Relaxed structures: Im-3m Li(110) on P-6m2 TaN(11-20)

5 cells of Li(110) on 3 of TaN(11-20), with [1-1-3] along [1-101]; the film is strained by +1.6% and +1.2% in the plane and −1.1% along its normal. The learned potential PET-MAD placed the film on the substrate, for up to three pairs of terminations. DFT then relaxed up to 6 Å on each side of the interface, with the rest of the substrate held and the rest of the film rigid, and the same atoms of each slab alone.

The interface (Li25N24Ta24), relaxed in r2SCAN+rVV10:
73
Lattice="2.8808 5.0758 0 -5.7615 5.0758 0 0 0 35.84" pbc="T T F"
Ta 0.004 2.411 7.118
Ta -2.876 7.486 7.118
Ta 0.004 7.486 7.118
N -4.316 6.011 7.162
N -1.435 6.011 7.162
N 1.445 6.011 7.162
Ta 0.005 0.008 8.443
Ta -2.875 5.084 8.443
Ta 0.005 5.084 8.443
N -1.439 3.382 8.466
N 1.442 3.382 8.466
N -1.439 8.458 8.466
Ta -2.878 2.537 9.959
Ta 0.003 2.537 9.959
N -4.322 5.92 9.976
N -1.441 5.92 9.976
N 1.44 5.92 9.976
Ta -2.878 7.612 9.959
N -1.441 3.395 11.416
N 1.44 3.395 11.416
Ta -5.76 5.076 11.411
Ta -2.879 5.076 11.411
Ta 0.002 5.076 11.411
N -1.441 8.47 11.416
Ta -2.88 2.541 12.888
Ta 0.001 2.54 12.889
N -4.32 5.928 12.878
N -1.44 5.928 12.878
N 1.441 5.928 12.878
Ta -2.88 7.616 12.889
Ta 0.002 0.003 14.344
N -1.44 3.376 14.338
N 1.441 3.375 14.342
Ta -2.879 5.08 14.344
Ta 0.001 5.078 14.342
N -1.44 8.451 14.339
Ta -2.882 2.538 15.849
N -4.319 5.938 15.817
N -1.442 5.937 15.81
N 1.441 5.933 15.811
Ta -0.003 2.539 15.853
Ta -2.882 7.614 15.854
N -1.437 3.492 17.11
N 1.44 3.492 17.133
N -1.428 8.571 17.11
Ta -2.874 4.999 17.231
Ta 0.004 5.004 17.224
Ta -2.882 10.075 17.222
Li -1.413 2.437 18.732
Li -4.318 7.408 18.717
Li -1.434 7.454 18.653
Li 1.45 5.073 19.826
Li -4.22 4.923 20.021
Li -1.494 5.254 20.054
Li -2.767 2.449 21.603
Li -2.964 7.808 21.611
Li -0.058 1.068 21.959
Li 0.08 3.957 21.974
Li -1.4 2.984 24.193
Li -4.281 3.999 24.193
Li 1.481 5.014 24.193
Li -1.4 6.03 24.193
Li -4.281 7.045 24.193
Li 0.047 0.947 26.591
Li 0.047 3.992 26.591
Li -2.834 5.008 26.591
Li 0.047 7.038 26.591
Li -2.834 8.053 26.591
Li -1.4 2.983 28.937
Li -4.281 3.998 28.937
Li 1.481 5.013 28.937
Li -1.4 6.028 28.937
Li -4.281 7.043 28.937

The strained slab of Im-3m Li(110) alone (Li25), relaxed in r2SCAN+rVV10:
25
Lattice="2.8808 5.0758 0 -5.7615 5.0758 0 0 0 23.04" pbc="T T F"
Li -1.398 2.946 6.778
Li -4.279 3.961 6.778
Li 1.483 4.976 6.778
Li -1.398 5.992 6.778
Li -4.279 7.007 6.778
Li 0.047 0.912 9.124
Li 0.047 3.958 9.124
Li -2.834 4.973 9.124
Li 0.047 7.003 9.124
Li -2.834 8.018 9.124
Li -1.398 2.946 11.517
Li -4.278 3.961 11.517
Li 1.483 4.976 11.517
Li -1.398 5.992 11.517
Li -4.278 7.007 11.517
Li 0.049 0.909 13.915
Li 0.049 3.954 13.915
Li -2.831 4.969 13.915
Li 0.049 7 13.915
Li -2.831 8.015 13.915
Li -1.397 2.945 16.261
Li -4.278 3.96 16.261
Li 1.484 4.975 16.261
Li -1.397 5.99 16.261
Li -4.278 7.005 16.261
